Relaxed surfaces of YZr2N3 (I4/mmm)

Miller indices refer to the conventional cell with roughly a = 3.3 Å, c = 14.1 Å. A slab's termination, or an adsorbate's site, needn't be the most stable one. Unless it was free, the lattice is the bulk crystal's, which may come from another functional.

A (001) slab with NY beyond the crystal's formula (7 N, 3 Y and 4 Zr atoms), relaxed in r2SCAN:
14
Lattice="3.3133 0 0 0 3.3133 0 0 0 29.2969" pbc="T T F"
Y 0 0 7.667
N 1.657 1.657 7.744
N 0 0 9.988
Zr 1.657 1.657 10.01
Zr 0 0 12.295
N 1.657 1.657 12.265
N 0 0 14.648
Y 1.657 1.657 14.648
Zr 0 0 17.002
N 1.657 1.657 17.032
N 0 0 19.309
Zr 1.657 1.657 19.287
Y 0 0 21.63
N 1.657 1.657 21.553

A (001) slab with Y2 beyond the crystal's formula (12 N, 6 Y and 8 Zr atoms), relaxed in r2SCAN:
26
Lattice="3.3133 0 0 0 6.6266 0 0 0 29.2969" pbc="T T F"
Y 0 3.358 7.64
Y 0 6.582 7.64
N 1.657 4.97 7.701
N 0 3.327 10.002
Zr 1.657 4.97 9.988
N 0 6.613 10.002
Zr 1.657 1.657 10.053
Zr 0 0.013 12.253
N 1.657 1.657 12.28
Zr 0 3.3 12.253
N 1.657 4.97 12.266
Y 1.657 1.657 14.648
N 0 3.316 14.648
Y 1.657 4.97 14.648
N 0 6.624 14.648
Zr 0 0.013 17.044
N 1.657 1.657 17.017
Zr 0 3.3 17.044
N 1.657 4.97 17.031
Zr 1.657 1.657 19.244
N 0 3.327 19.295
Zr 1.657 4.97 19.309
N 0 6.613 19.295
N 1.657 4.97 21.596
Y 0 3.358 21.657
Y 0 6.582 21.657

A (001) slab with N2Zr2 beyond the crystal's formula (5 N, 1 Y and 4 Zr atoms), relaxed in r2SCAN:
10
Lattice="3.3133 0 0 0 3.3133 0 0 0 24.5931" pbc="T T F"
N 1.657 1.657 7.643
Zr 0 0 7.765
N 0 0 9.897
Zr 1.657 1.657 9.957
Y 0 0 12.297
N 1.657 1.657 12.297
Zr 1.657 1.657 14.636
N 0 0 14.696
Zr 0 0 16.828
N 1.657 1.657 16.95

A (110) slab with N added as an adsorbate (25 N, 8 Y and 16 Zr atoms), relaxed in r2SCAN with the first 24 atoms held:
49
Lattice="2.3428 6.9984 0 -9.3714 0 0 0 0 22.3285" pbc="T T F"
Y -4.686 0 6.33
Y 0 0 6.33
N -7.029 0 6.363
N -2.343 0 6.363
N -4.686 2.41 6.464
N 0 2.41 6.464
N -7.029 4.588 6.464
N -2.343 4.588 6.464
Zr -7.029 2.372 6.592
Zr -2.343 2.372 6.592
Zr -4.686 4.627 6.592
Zr 0 4.627 6.592
N -4.686 0 8.637
N 0 0 8.637
N -7.029 2.366 8.669
N -2.343 2.366 8.669
N -4.686 4.632 8.669
N 0 4.632 8.669
Y -7.029 0 8.762
Y -2.343 0 8.762
Zr -4.686 2.329 8.827
Zr 0 2.329 8.827
Zr -7.029 4.67 8.827
Zr -2.343 4.67 8.827
Zr -7.038 2.332 10.996
Zr -2.333 2.339 11.006
Zr -4.68 4.69 11.015
Zr -0.004 4.669 11.009
Y -4.681 0.009 11.089
Y -0.004 0.021 11.071
N -2.35 0.007 11.188
N -4.683 2.38 11.163
N -0.002 2.393 11.165
N -7.029 4.628 11.154
N -2.341 4.643 11.169
N -4.678 6.994 11.18
Zr -4.671 2.381 13.24
Zr -7.036 4.573 13.224
N -7.004 2.413 13.323
N -2.362 2.43 13.331
Zr -2.335 4.649 13.253
N -7.029 6.982 13.268
Zr -0.018 2.324 13.369
N -4.696 4.597 13.365
N 0.011 4.588 13.378
N -4.682 0.007 13.492
Y -7.058 0.032 13.595
Y -2.312 0.03 13.599
N -0.002 0.534 14.598

A (001) slab with H added as an adsorbate (1 H, 24 N, 8 Y and 16 Zr atoms), relaxed in r2SCAN with the first 24 atoms held:
49
Lattice="6.6266 0 0 0 6.6266 0 0 0 26.945" pbc="T T F"
N 1.657 1.657 6.391
N 4.97 1.657 6.391
N 1.657 4.97 6.391
N 4.97 4.97 6.391
Zr 0 0 6.512
Zr 3.313 0 6.512
Zr 0 3.313 6.512
Zr 3.313 3.313 6.512
N 0 0 8.641
N 3.313 0 8.641
N 0 3.313 8.641
N 3.313 3.313 8.641
Zr 1.657 1.657 8.704
Zr 4.97 1.657 8.704
Zr 1.657 4.97 8.704
Zr 4.97 4.97 8.704
Y 0 0 11.047
Y 3.313 0 11.047
N 1.657 1.657 11.047
N 4.97 1.657 11.047
Y 0 3.313 11.047
Y 3.313 3.313 11.047
N 1.657 4.97 11.047
N 4.97 4.97 11.047
N 3.32 0 13.425
N 6.62 0 13.425
Zr 1.657 1.664 13.375
Zr 4.97 1.667 13.388
N 3.32 3.313 13.439
N 6.62 3.313 13.439
Zr 1.657 4.963 13.375
Zr 4.97 4.96 13.388
Zr 0.035 0 15.7
Zr 3.279 0 15.7
N 1.657 1.657 15.724
N 4.97 1.665 15.687
Zr 0.049 3.313 15.712
Zr 3.265 3.313 15.712
N 1.657 4.97 15.724
N 4.97 4.961 15.687
N 3.369 0 17.823
N 6.571 0 17.823
Y 4.97 1.659 18.001
N 0.024 3.313 17.96
N 3.289 3.313 17.96
Y 4.97 4.967 18.001
Y 1.657 1.595 18.225
Y 1.657 5.031 18.225
H 1.657 0 19.915

A (001) slab with H added as an adsorbate (1 H, 24 N, 8 Y and 16 Zr atoms), relaxed in r2SCAN with the first 24 atoms held:
49
Lattice="6.6266 0 0 0 6.6266 0 0 0 26.945" pbc="T T F"
Y 1.657 1.657 6.413
Y 4.97 1.657 6.413
Y 1.657 4.97 6.413
Y 4.97 4.97 6.413
N 0 0 6.485
N 3.313 0 6.485
N 0 3.313 6.485
N 3.313 3.313 6.485
N 1.657 1.657 8.737
N 4.97 1.657 8.737
N 1.657 4.97 8.737
N 4.97 4.97 8.737
Zr 0 0 8.753
Zr 3.313 0 8.753
Zr 0 3.313 8.753
Zr 3.313 3.313 8.753
N 0 0 11.003
N 3.313 0 11.003
Zr 1.657 1.657 11.047
Zr 4.97 1.657 11.047
N 0 3.313 11.003
N 3.313 3.313 11.003
Zr 1.657 4.97 11.047
Zr 4.97 4.97 11.047
Y 0 0 13.381
Y 3.313 0 13.406
N 1.659 1.659 13.362
N 4.968 1.659 13.362
Y 0 3.313 13.406
Y 3.313 3.313 13.402
N 1.659 4.968 13.362
N 4.968 4.968 13.363
Zr 1.621 1.621 15.734
Zr 5.005 1.621 15.734
Zr 1.621 5.005 15.734
Zr 5.005 5.005 15.734
N 0 0 15.789
N 3.313 0 15.815
N 0 3.313 15.815
N 3.313 3.313 15.832
Zr 3.312 0.001 17.941
Zr 0.001 3.312 17.941
Zr 3.314 3.314 17.925
N 1.675 1.675 18.006
N 4.951 1.675 18.005
N 1.675 4.951 18.005
N 4.951 4.951 18.005
Zr -0.001 -0.001 18.122
H 6.625 6.625 20.053

A (001) slab with H added as an adsorbate (1 H, 24 N, 8 Y and 16 Zr atoms), relaxed in r2SCAN with the first 24 atoms held:
49
Lattice="6.6266 0 0 0 6.6266 0 0 0 26.945" pbc="T T F"
N 1.657 1.657 6.391
N 4.97 1.657 6.391
N 1.657 4.97 6.391
N 4.97 4.97 6.391
Zr 0 0 6.512
Zr 3.313 0 6.512
Zr 0 3.313 6.512
Zr 3.313 3.313 6.512
N 0 0 8.641
N 3.313 0 8.641
N 0 3.313 8.641
N 3.313 3.313 8.641
Zr 1.657 1.657 8.704
Zr 4.97 1.657 8.704
Zr 1.657 4.97 8.704
Zr 4.97 4.97 8.704
Y 0 0 11.047
Y 3.313 0 11.047
N 1.657 1.657 11.047
N 4.97 1.657 11.047
Y 0 3.313 11.047
Y 3.313 3.313 11.047
N 1.657 4.97 11.047
N 4.97 4.97 11.047
Zr 1.657 1.657 13.365
Zr 4.97 1.656 13.39
N 3.316 3.316 13.434
N 6.624 3.316 13.434
Zr 1.656 4.97 13.39
Zr 4.97 4.97 13.389
N 3.316 6.624 13.434
N 6.624 6.624 13.435
Zr 0.024 0.024 15.711
Zr 3.29 0.024 15.711
N 1.657 1.657 15.675
N 4.97 1.657 15.722
Zr 0.024 3.29 15.711
Zr 3.29 3.29 15.711
N 1.657 4.97 15.722
N 4.97 4.97 15.693
N 3.32 3.32 17.897
N 6.62 3.32 17.898
N 3.32 6.62 17.898
N 6.62 6.62 17.899
Y 4.97 4.97 18.022
Y 4.97 1.657 18.073
Y 1.657 4.97 18.073
Y 1.657 1.657 18.295
H 1.667 1.667 20.386

A (001) slab with N added as an adsorbate (25 N, 8 Y and 16 Zr atoms), relaxed in r2SCAN with the first 24 atoms held:
49
Lattice="6.6266 0 0 0 6.6266 0 0 0 26.945" pbc="T T F"
N 1.657 1.657 6.391
N 4.97 1.657 6.391
N 1.657 4.97 6.391
N 4.97 4.97 6.391
Zr 0 0 6.512
Zr 3.313 0 6.512
Zr 0 3.313 6.512
Zr 3.313 3.313 6.512
N 0 0 8.641
N 3.313 0 8.641
N 0 3.313 8.641
N 3.313 3.313 8.641
Zr 1.657 1.657 8.704
Zr 4.97 1.657 8.704
Zr 1.657 4.97 8.704
Zr 4.97 4.97 8.704
Y 0 0 11.047
Y 3.313 0 11.047
N 1.657 1.657 11.047
N 4.97 1.657 11.047
Y 0 3.313 11.047
Y 3.313 3.313 11.047
N 1.657 4.97 11.047
N 4.97 4.97 11.047
N 0.001 0.001 13.442
Zr 1.641 1.641 13.377
Zr 4.986 1.641 13.377
N 3.312 3.312 13.436
N 6.625 3.314 13.43
Zr 1.641 4.986 13.377
Zr 4.985 4.985 13.377
N 3.314 6.625 13.43
Zr 0.003 0.003 15.707
N 1.649 1.649 15.706
N 4.977 1.649 15.706
Zr 3.31 3.31 15.687
Zr 6.624 3.316 15.695
N 1.649 4.977 15.706
N 4.978 4.978 15.706
Zr 3.316 6.624 15.695
N 3.312 3.312 17.706
N 3.314 -0.001 17.918
N -0.001 3.314 17.918
N 0.001 0.001 17.988
Y 1.672 1.672 18.113
Y 4.954 1.672 18.113
Y 1.672 4.954 18.113
Y 4.954 4.954 18.113
N 3.315 3.315 19.11

A (001) slab with N added as an adsorbate (25 N, 8 Y and 16 Zr atoms), relaxed in r2SCAN with the first 24 atoms held:
49
Lattice="6.6266 0 0 0 6.6266 0 0 0 26.945" pbc="T T F"
Y 1.657 1.657 6.413
Y 4.97 1.657 6.413
Y 1.657 4.97 6.413
Y 4.97 4.97 6.413
N 0 0 6.485
N 3.313 0 6.485
N 0 3.313 6.485
N 3.313 3.313 6.485
N 1.657 1.657 8.737
N 4.97 1.657 8.737
N 1.657 4.97 8.737
N 4.97 4.97 8.737
Zr 0 0 8.753
Zr 3.313 0 8.753
Zr 0 3.313 8.753
Zr 3.313 3.313 8.753
N 0 0 11.003
N 3.313 0 11.003
Zr 1.657 1.657 11.047
Zr 4.97 1.657 11.047
N 0 3.313 11.003
N 3.313 3.313 11.003
Zr 1.657 4.97 11.047
Zr 4.97 4.97 11.047
Y 0 0 13.369
Y 3.313 0.006 13.398
N 1.652 1.657 13.423
N 4.975 1.657 13.423
Y 0 3.313 13.369
Y 3.313 3.307 13.398
N 1.665 4.97 13.393
N 4.962 4.97 13.393
Zr 1.575 4.97 15.737
Zr 5.051 4.97 15.737
N 0 0.013 15.815
N 3.313 0.031 15.798
Zr 1.581 1.657 15.757
Zr 5.045 1.657 15.757
N 0 3.301 15.815
N 3.313 3.282 15.798
N 1.889 4.97 17.846
N 4.737 4.97 17.846
Zr 3.313 3.33 17.894
Zr 3.313 6.61 17.894
N 1.69 1.657 18.036
N 4.937 1.657 18.036
Zr 0 3.46 18.226
Zr 0 6.48 18.226
N 0 4.97 19.518

A (110) slab with N added as an adsorbate (25 N, 8 Y and 16 Zr atoms), relaxed in RPBE with the first 24 atoms held:
49
Lattice="2.3608 7.0536 0 -9.4431 0 0 0 0 22.3823" pbc="T T F"
Y -4.722 0 6.334
Y 0 0 6.334
N -7.082 0 6.351
N -2.361 0 6.351
N -4.722 2.433 6.452
N 0 2.433 6.452
N -7.082 4.62 6.452
N -2.361 4.62 6.452
Zr -7.082 2.394 6.601
Zr -2.361 2.394 6.601
Zr -4.722 4.66 6.601
Zr 0 4.66 6.601
N -4.722 0 8.658
N 0 0 8.658
N -7.082 2.387 8.699
N -2.361 2.387 8.699
N -4.722 4.667 8.699
N 0 4.667 8.699
Y -7.082 0 8.775
Y -2.361 0 8.775
Zr -4.722 2.346 8.84
Zr 0 2.346 8.84
Zr -7.082 4.707 8.84
Zr -2.361 4.707 8.84
Zr -2.355 2.346 11.048
Zr -4.711 4.704 11.034
Zr -0.01 4.696 11.043
Zr -7.089 2.324 11.052
Y -2.356 7.03 11.119
Y 2.356 7.043 11.127
N -7.089 0.005 11.213
N -4.721 2.389 11.177
N -0.001 2.374 11.193
N -2.358 4.641 11.19
N -7.085 4.652 11.186
N 0.008 7.048 11.222
Zr -0.007 2.37 13.294
Zr -4.713 2.455 13.261
Zr -7.1 4.643 13.28
N -4.72 0.022 13.352
N -7.071 2.421 13.426
N -2.371 2.429 13.44
N -4.753 4.617 13.383
N 0.024 4.597 13.39
Zr -2.336 4.702 13.414
Y -4.7 7.016 13.64
Y -0.022 7.021 13.645
N 2.359 7.047 13.554
N -2.356 6.477 14.67

A (110) slab with N added as an adsorbate (25 N, 8 Y and 16 Zr atoms), relaxed in RPBE with the first 24 atoms held:
49
Lattice="2.3608 7.0536 0 -9.4431 0 0 0 0 22.3823" pbc="T T F"
Y -4.722 0 6.334
Y 0 0 6.334
N -7.082 0 6.351
N -2.361 0 6.351
N -4.722 2.433 6.452
N 0 2.433 6.452
N -7.082 4.62 6.452
N -2.361 4.62 6.452
Zr -7.082 2.394 6.601
Zr -2.361 2.394 6.601
Zr -4.722 4.66 6.601
Zr 0 4.66 6.601
N -4.722 0 8.658
N 0 0 8.658
N -7.082 2.387 8.699
N -2.361 2.387 8.699
N -4.722 4.667 8.699
N 0 4.667 8.699
Y -7.082 0 8.775
Y -2.361 0 8.775
Zr -4.722 2.346 8.84
Zr 0 2.346 8.84
Zr -7.082 4.707 8.84
Zr -2.361 4.707 8.84
Zr -7.082 2.347 11.039
Zr 0.021 4.708 11.04
Y -4.733 0.017 11.122
Zr -2.379 2.354 11.052
Zr -4.769 4.687 11.051
Y -7.084 7.044 11.115
N -7.086 0.003 11.226
N -2.366 0.009 11.227
N -4.722 2.388 11.197
N -0.004 2.384 11.174
N -7.096 4.663 11.206
N -2.341 4.671 11.191
Zr 0.019 2.378 13.276
N -4.624 4.682 13.253
Zr -2.266 4.662 13.282
N -7.138 2.374 13.379
Zr -4.779 2.431 13.401
N -2.355 2.456 13.425
Zr -7.072 4.634 13.391
N -0.005 0.037 13.52
N 0.019 4.627 13.452
N -4.719 0.033 13.55
Y -2.356 0.036 13.561
Y -4.737 7.05 13.605
N -5.196 4.318 14.549

A (001) slab with N added as an adsorbate (25 N, 8 Y and 16 Zr atoms), relaxed in RPBE with the first 32 atoms held:
49
Lattice="6.6773 0 0 0 6.6773 0 0 0 27.0322" pbc="T T F"
N 1.669 1.669 6.373
N 5.008 1.669 6.373
N 1.669 5.008 6.373
N 5.008 5.008 6.373
Zr 0 0 6.514
Zr 3.339 0 6.514
Zr 0 3.339 6.514
Zr 3.339 3.339 6.514
N 0 0 8.656
N 3.339 0 8.656
Zr 1.669 1.669 8.713
Zr 5.008 1.669 8.713
N 0 3.339 8.656
N 3.339 3.339 8.656
Zr 1.669 5.008 8.713
Zr 5.008 5.008 8.713
Y 0 0 11.079
Y 3.339 0 11.079
N 1.669 1.669 11.079
N 5.008 1.669 11.079
Y 0 3.339 11.079
Y 3.339 3.339 11.079
N 1.669 5.008 11.079
N 5.008 5.008 11.079
N 0 0 13.492
N 3.339 0 13.492
Zr 1.669 1.669 13.454
Zr 5.008 1.669 13.454
N 0 3.339 13.492
N 3.339 3.339 13.492
Zr 1.669 5.008 13.454
Zr 5.008 5.008 13.454
Zr 0 0 15.772
Zr 3.339 0 15.773
N 1.661 1.661 15.787
N 5.017 1.661 15.787
Zr 0 3.339 15.773
Zr 3.339 3.339 15.782
N 1.661 5.017 15.787
N 5.017 5.017 15.787
N 3.339 3.339 17.813
N 3.339 0 18.023
N 0 3.339 18.023
N 0 0 18.094
Y 1.679 1.679 18.199
Y 4.998 1.679 18.199
Y 1.679 4.998 18.199
Y 4.998 4.998 18.199
N 3.338 3.338 19.22

A (001) slab with N added as an adsorbate (25 N, 8 Y and 16 Zr atoms), relaxed in RPBE with the first 32 atoms held:
49
Lattice="6.6773 0 0 0 6.6773 0 0 0 27.0322" pbc="T T F"
Y 1.669 1.669 6.429
Y 5.008 1.669 6.429
Y 1.669 5.008 6.429
Y 5.008 5.008 6.429
N 0 0 6.473
N 3.339 0 6.473
N 0 3.339 6.473
N 3.339 3.339 6.473
Zr 0 0 8.774
Zr 3.339 0 8.774
N 1.669 1.669 8.763
N 5.008 1.669 8.763
Zr 0 3.339 8.774
Zr 3.339 3.339 8.774
N 1.669 5.008 8.763
N 5.008 5.008 8.763
N 0 0 11.04
N 3.339 0 11.04
N 0 3.339 11.04
N 3.339 3.339 11.04
Zr 1.669 1.669 11.079
Zr 5.008 1.669 11.079
Zr 1.669 5.008 11.079
Zr 5.008 5.008 11.079
Y 0 0 13.454
Y 3.339 0 13.454
N 1.669 1.669 13.454
N 5.008 1.669 13.454
Y 0 3.339 13.454
Y 3.339 3.339 13.454
N 1.669 5.008 13.454
N 5.008 5.008 13.454
Zr 1.599 1.669 15.842
Zr 5.078 1.669 15.842
Zr 1.592 5.008 15.825
Zr 5.085 5.008 15.825
N 0 0.009 15.901
N 3.339 0.029 15.874
N 0 3.33 15.901
N 3.339 3.309 15.874
Zr 3.339 3.354 17.983
N 1.908 5.008 17.956
N 4.769 5.008 17.956
Zr 3.339 6.662 17.983
N 1.702 1.669 18.144
N 4.975 1.669 18.144
Zr 0 3.482 18.309
Zr 0 6.534 18.309
N 0 5.008 19.613

A (112) slab (30 N, 10 Y and 20 Zr atoms), relaxed in r2SCAN:
60
Lattice="4.6857 0 0 0 14.7604 0 0 0 26.4083" pbc="T T F"
Y 2.343 6.909 7.554
N 0 7.04 7.625
N 2.343 1.578 8.51
N 2.343 8.931 8.511
Zr 0 1.607 8.622
Zr 0 8.886 8.628
N 0 3.548 9.178
N 0 10.986 9.228
Zr 2.343 3.536 9.31
Zr 2.343 10.981 9.376
Y 0 5.82 9.685
N 2.343 5.93 9.69
Y 0 13.202 9.821
N 2.343 13.185 9.874
Zr 2.343 0.6 10.522
N 0 0.724 10.621
N 0 8.139 10.632
Zr 2.343 8.082 10.66
N 2.343 2.848 11.361
Zr 0 2.899 11.387
N 2.343 10.269 11.396
Zr 0 10.322 11.47
N 0 5.154 12.022
Y 2.343 5.168 12.033
N 0 12.524 12.073
Y 2.343 12.545 12.159
Zr 0 0.006 12.797
N 2.343 0.053 12.809
Zr 0 7.361 12.816
N 2.343 7.403 12.834
N 0 2.121 13.599
Zr 2.343 2.168 13.611
N 0 9.531 13.574
Zr 2.343 9.574 13.592
Y 0 4.389 14.249
N 2.343 4.41 14.335
Y 0 11.766 14.375
N 2.343 11.78 14.386
Zr 2.343 6.612 14.938
N 0 6.665 15.012
Zr 2.343 14.036 15.021
N 0 14.086 15.047
Zr 0 8.852 15.748
N 2.343 1.45 15.787
N 2.343 8.796 15.776
Zr 0 1.574 15.886
N 0 3.749 16.534
Y 2.343 3.732 16.587
N 0 11.005 16.718
Y 2.343 11.114 16.724
Zr 0 5.953 17.033
Zr 0 13.398 17.098
N 2.343 5.948 17.18
N 2.343 13.387 17.23
Zr 2.343 0.567 17.786
Zr 2.343 8.048 17.781
N 0 0.596 17.899
N 0 8.004 17.897
N 2.343 9.894 18.783
Y 0 10.025 18.854

A (112) slab (15 N, 5 Y and 10 Zr atoms), relaxed in r2SCAN with the first 10 atoms held:
30
Lattice="4.6857 0 0 0 7.3802 0 0 0 25.6617" pbc="T T F"
N 0 5.149 11.347
Y 2.343 5.149 11.347
N 2.343 0.041 12.107
Zr 0 7.379 12.093
N 0 2.133 12.808
Zr 2.343 2.175 12.822
Y 0 4.405 13.568
N 2.343 4.405 13.568
Zr 2.343 6.635 14.315
N 0 6.677 14.329
N 2.343 1.612 7.775
Zr 0 1.644 7.887
N 0 3.59 8.448
Zr 2.343 3.585 8.611
Y 0 5.82 9.077
N 2.343 5.861 9.108
Zr 2.343 0.602 9.766
N 0 0.734 9.868
N 2.343 2.847 10.631
Zr 0 2.902 10.676
N 2.343 1.44 15.027
Zr 0 1.491 15.014
Y 2.343 3.74 15.949
N 0 3.681 15.961
Zr 0 6.018 16.379
N 2.343 6.002 16.496
Zr 2.343 0.727 17.063
N 0 0.682 17.17
N 2.343 2.584 18.053
Y 0 2.711 18.111
